Relaxed crystal structures

TiNb(PO4)3 (R3c), relaxed in HSE06:
{"group": "R3c", "cell": {"a": 8.586, "c": 22.151}, "sites": [["Ti", "6a", 0, 0, 0.0012], ["Nb", "6a", 0, 0, 0.2175], ["P", "18b", 0.0077, 0.285, 0.1079], ["O", "18b", 0.0287, 0.2016, 0.7649], ["O", "18b", 0.0373, 0.1992, 0.0529], ["O", "18b", 0.1674, 0.4695, 0.8306], ["O", "18b", 0.1692, 0.4692, 0.119]]}

LiLa2NbO6 (P21/c), relaxed in HSE06:
{"group": "P2_1/n", "cell": {"a": 5.604, "b": 5.8, "c": 7.931, "beta": 89.63}, "sites": [["La", "4e", 0.4886, 0.0546, 0.248], ["Li", "2d", 0, 0, 0.5], ["Nb", "2a", 0, 0, 0], ["O", "4e", 0.5966, 0.4657, 0.261], ["O", "4e", 0.1842, 0.2832, 0.0541], ["O", "4e", 0.7138, 0.1866, 0.9532]]}

Ba2ScNbO6 (Fm-3m), relaxed in HSE06:
{"group": "Fm-3m", "cell": {"a": 8.214}, "sites": [["Ba", "8c", 0.25, 0.25, 0.25], ["Sc", "4b", 0.5, 0.5, 0.5], ["Nb", "4a", 0, 0, 0], ["O", "24e", 0.2423, 0, 0]]}

LaHfNbO6 (Pna21), relaxed in HSE06:
{"group": "Pna2_1", "cell": {"a": 11.331, "b": 5.497, "c": 7.701}, "sites": [["La", "4a", 0.4596, 0.0427, 0.25], ["Nb", "4a", 0.3567, 0.5426, 0.5033], ["Hf", "4a", 0.357, 0.5369, 0.9929], ["O", "4a", 0.2951, 0.8614, 0.437], ["O", "4a", 0.2849, 0.8797, 0.0572], ["O", "4a", 0.523, 0.7374, 0.4631], ["O", "4a", 0.5245, 0.7245, 0.0347], ["O", "4a", 0.6205, 0.3438, 0.2417], ["O", "4a", 0.3576, 0.4447, 0.2563]]}

Ca2AlNbO6 (P21/c), relaxed in HSE06:
{"group": "P2_1/n", "cell": {"a": 5.354, "b": 5.417, "c": 7.599, "beta": 89.88}, "sites": [["Ca", "4e", 0.4927, 0.0354, 0.249], ["Al", "2d", 0, 0, 0.5], ["Nb", "2a", 0, 0, 0], ["O", "4e", 0.5705, 0.4839, 0.2458], ["O", "4e", 0.2172, 0.2898, 0.0371], ["O", "4e", 0.7091, 0.2173, 0.9635]]}

Mg2AlNbO6 (R3), relaxed in r2SCAN:
{"group": "R3", "cell": {"a": 5.048, "c": 13.846}, "sites": [["Mg", "3a", 0, 0, 0.357], ["Mg", "3a", 0, 0, 0.6445], ["Nb", "3a", 0, 0, 0.1505], ["Al", "3a", 0, 0, 0.8562], ["O", "9b", 0.3211, 0.0291, 0.2503], ["O", "9b", 0.6969, 0.9903, 0.7592]]}

Sr2ScNbO6 (P21/c), relaxed in HSE06:
{"group": "P2_1/n", "cell": {"a": 5.687, "b": 5.696, "c": 8.035, "beta": 90.06}, "sites": [["Sr", "4e", 0.4959, 0.0213, 0.2499], ["Sc", "2d", 0, 0, 0.5], ["Nb", "2a", 0, 0, 0], ["O", "4e", 0.5594, 0.4895, 0.2574], ["O", "4e", 0.2151, 0.2705, 0.0315], ["O", "4e", 0.7305, 0.2159, 0.9694]]}

Li3Mg2NbO6 (Fddd), relaxed in HSE06:
{"group": "Fddd", "origin": 2, "cell": {"a": 5.871, "b": 8.639, "c": 17.707}, "sites": [["Nb", "8a", 0.125, 0.125, 0.125], ["Mg", "16g", 0.125, 0.125, 0.2944], ["Li", "16g", 0.125, 0.625, 0.2859], ["Li", "8b", 0.125, 0.625, 0.125], ["O", "16f", 0.125, 0.3547, 0.125], ["O", "32h", 0.1113, 0.3658, 0.295]]}

Li3Mg2NbO6 (Fddd), relaxed in r2SCAN:
{"group": "Fddd", "origin": 2, "cell": {"a": 5.792, "b": 8.802, "c": 17.392}, "sites": [["Li", "8a", 0.125, 0.125, 0.125], ["Li", "16g", 0.125, 0.125, 0.457], ["Mg", "16g", 0.125, 0.125, 0.2893], ["Nb", "8b", 0.125, 0.125, 0.625], ["O", "16f", 0.125, 0.3983, 0.125], ["O", "32h", 0.119, 0.3617, 0.9558]]}

Li3Mg2NbO6 (Fddd), relaxed in HSE06:
{"group": "Fddd", "origin": 2, "cell": {"a": 5.77, "b": 8.858, "c": 17.331}, "sites": [["Li", "8a", 0.125, 0.125, 0.125], ["Li", "16g", 0.125, 0.125, 0.4569], ["Mg", "16g", 0.125, 0.125, 0.2893], ["Nb", "8b", 0.125, 0.125, 0.625], ["O", "16f", 0.125, 0.4009, 0.125], ["O", "32h", 0.1185, 0.3609, 0.9555]]}

Li3Mg2NbO6 (C2/m), relaxed in HSE06:
{"group": "C2/m", "cell": {"a": 5.288, "b": 8.704, "c": 5.208, "beta": 113.06}, "sites": [["Nb", "2a", 0, 0, 0], ["Li", "4g", 0, 0.34, 0], ["Li", "2d", 0, 0.5, 0.5], ["Mg", "4h", 0, 0.1752, 0.5], ["O", "4i", 0.7774, 0, 0.2289], ["O", "8j", 0.2333, 0.1608, 0.2541]]}
